Relaxed crystal structures

ZrSi2O6 (C2/c), relaxed in r2SCAN+rVV10:
{"group": "C2/c", "cell": {"a": 9.86, "b": 9.181, "c": 5.354, "beta": 109.32}, "sites": [["Zr", "4e", 0, 0.1172, 0.25], ["Si", "8f", 0.2004, 0.4204, 0.2395], ["O", "8f", 0.1228, 0.0648, 0.6441], ["O", "8f", 0.1454, 0.2541, 0.2096], ["O", "8f", 0.1423, 0.4998, 0.955]]}
